Relaxed structures from a DFT study of gaseous SeBr(NH2); name: amidobromoselenium

They can include metastable forms and fragments. An ion may have rearranged or come apart. Learned potentials proposed many of the starting structures.

The neutral form of SeBr(NH2) (1 Br, 2 H, 1 N and 1 Se atoms, singlet), relaxed in ωB97X-D3(BJ):
5
pbc="F F F"
Se 0.222 -0.028 -1.261
Br -1.872 -1.04 -1.031
N 0.689 0.387 0.417
H 0.11 1.089 0.855
H 0.851 -0.407 1.02

The cation of SeBr(NH2) (1 Br, 2 H, 1 N and 1 Se atoms, charge +1, doublet), relaxed in ωB97X-D3(BJ):
5
pbc="F F F"
Se 0.569 0.576 -0.963
Br 2.317 -0.431 -0.01
N -0.706 0.048 0.115
H -0.525 -0.55 0.913
H -1.656 0.357 -0.055

The anion of SeBr(NH2) (1 Br, 2 H, 1 N and 1 Se atoms, charge -1, doublet), relaxed in ωB97X-D3(BJ):
5
pbc="F F F"
Se 1.495 0.88 -1.335
Br -2.556 -0.691 0.744
N 0.542 0.11 -0.066
H -0.481 0.002 -0.073
H 1 -0.3 0.73
